Relaxed crystal structures

Lu3Ga2Al3O12 (Ia-3d), relaxed in r2SCAN:
{"group": "Ia-3d", "cell": {"a": 12.021}, "sites": [["Lu", "24c", 0.125, 0, 0.25], ["Ga", "16a", 0, 0, 0], ["Al", "24d", 0.375, 0, 0.25], ["O", "96h", -0.0299, 0.055, 0.1527]]}

GaAl2BO6 (Pnma), relaxed in r2SCAN:
{"group": "Pbnm", "cell": {"a": 4.335, "b": 9.711, "c": 8.13}, "sites": [["Al", "8d", 0.9846, 0.6263, 0.4341], ["Ga", "4c", 0.9764, 0.9139, 0.25], ["B", "4c", 0.4117, 0.7152, 0.25], ["O", "4c", 0.7433, 0.711, 0.25], ["O", "4c", 0.2581, 0.5782, 0.25], ["O", "8d", 0.2605, 0.7842, 0.1038], ["O", "8d", 0.7268, 0.966, 0.0781]]}

BeGaB3O7 (P63mc), relaxed in r2SCAN:
{"group": "P6_3mc", "cell": {"a": 5.153, "c": 8.495}, "sites": [["Ga", "2b", "1/3", "2/3", 0], ["Be", "2a", 0, 0, 0.0689], ["B", "6c", 0.1768, -0.1768, 0.2992], ["O", "2a", 0, 0, 0.3682], ["O", "6c", 0.4881, -0.4881, 0.3604], ["O", "6c", 0.1627, -0.1627, 0.1352]]}

GaAl2BO6 (Pna21), relaxed in r2SCAN:
{"group": "Pna2_1", "cell": {"a": 9.604, "b": 4.327, "c": 8.248}, "sites": [["Ga", "4a", 0.6247, 0.9821, 0.437], ["Al", "4a", 0.6281, 0.9858, 0.0667], ["Al", "4a", 0.9097, 0.9688, 0.2503], ["B", "4a", 0.7162, 0.4111, 0.2501], ["O", "4a", 0.7206, 0.7429, 0.244], ["O", "4a", 0.5747, 0.2765, 0.248], ["O", "4a", 0.7876, 0.2432, 0.1103], ["O", "4a", 0.7881, 0.2598, 0.3931], ["O", "4a", 0.9699, 0.7307, 0.0882], ["O", "4a", 0.9576, 0.7357, 0.4196]]}

Ga2Al3B3O12 (P21/c), relaxed in r2SCAN:
{"group": "P2_1/c", "cell": {"a": 10.275, "b": 9.526, "c": 6.973, "beta": 96.6}, "sites": [["Ga", "4e", 0.0782, 0.2702, 0.1721], ["Al", "4e", 0.4142, 0.2739, 0.8364], ["Ga", "4e", 0.7392, 0.2826, 0.5025], ["Al", "4e", 0.1612, -0.0008, 0.3165], ["Al", "4e", 0.3399, 0.0015, 0.6775], ["B", "4e", 0.2206, 0.091, 0.013], ["B", "4e", 0.5579, 0.0874, 0.6992], ["B", "4e", 0.8918, 0.0887, 0.3645], ["O", "4e", 0.3264, 0.1007, 0.9003], ["O", "4e", 0.6688, 0.0898, 0.5828], ["O", "4e", 1.0018, 0.0922, 0.2675], ["O", "4e", 0.1624, 0.4474, 0.0837], ["O", "4e", 0.4899, 0.4458, 0.7723], ["O", "4e", 0.818, 0.4472, 0.4281], ["O", "4e", 0.1058, 0.1722, 0.9355], ["O", "4e", 0.4279, 0.162, 0.5963], ["O", "4e", 0.7666, 0.1566, 0.2697], ["O", "4e", 0.248, 0.1558, 0.2238], ["O", "4e", 0.5746, 0.1765, 0.8696], ["O", "4e", 0.9072, 0.159, 0.565]]}

GaAl(BO3)2 (P2/c), relaxed in r2SCAN:
{"group": "P2/c", "cell": {"a": 5.188, "b": 4.577, "c": 7.637, "beta": 105.6}, "sites": [["Ga", "2a", 0, 0, 0], ["Al", "2b", 0.5, 0.5, 0], ["B", "2f", 0.5, 0.0032, 0.25], ["B", "2e", 0, 0.7196, 0.25], ["O", "2f", 0.5, 0.3005, 0.25], ["O", "2e", 0, 1.0314, 0.25], ["O", "4g", 0.3645, 0.8422, 0.0967], ["O", "4g", 0.8515, 0.6115, 0.0909]]}

GaAl(BO3)2 (P2/c), relaxed in r2SCAN:
{"group": "P2/c", "cell": {"a": 5.339, "b": 4.519, "c": 7.001, "beta": 102.56}, "sites": [["Ga", "2a", 0, 0, 0], ["Al", "2b", 0.5, 0.5, 0], ["B", "2f", 0.5, -0.0018, 0.25], ["B", "2e", 0, 0.4986, 0.25], ["O", "2f", 0.5, 0.3033, 0.25], ["O", "2e", 0, 0.1943, 0.25], ["O", "4g", 0.3537, 0.8418, 0.0964], ["O", "4g", 0.8418, 0.6466, 0.099]]}

GaAl(BO3)2 (P21/c), relaxed in r2SCAN:
{"group": "P2_1/c", "cell": {"a": 8.841, "b": 8.03, "c": 4.747, "beta": 108.54}, "sites": [["Al", "4e", 0.2473, 0.6484, 0.2156], ["Ga", "4e", 0.2601, 0.0437, 0.2107], ["B", "4e", 0.0434, 0.3346, 0.2909], ["B", "4e", 0.5518, 0.8324, 0.2216], ["O", "4e", 0.8661, 0.3366, 0.1818], ["O", "4e", 0.1196, 0.4962, 0.3118], ["O", "4e", 0.1015, 0.2817, 0.6106], ["O", "4e", 0.3736, 0.8369, 0.118], ["O", "4e", 0.6303, 0.9794, 0.3795], ["O", "4e", 0.6016, 0.6928, 0.4425]]}
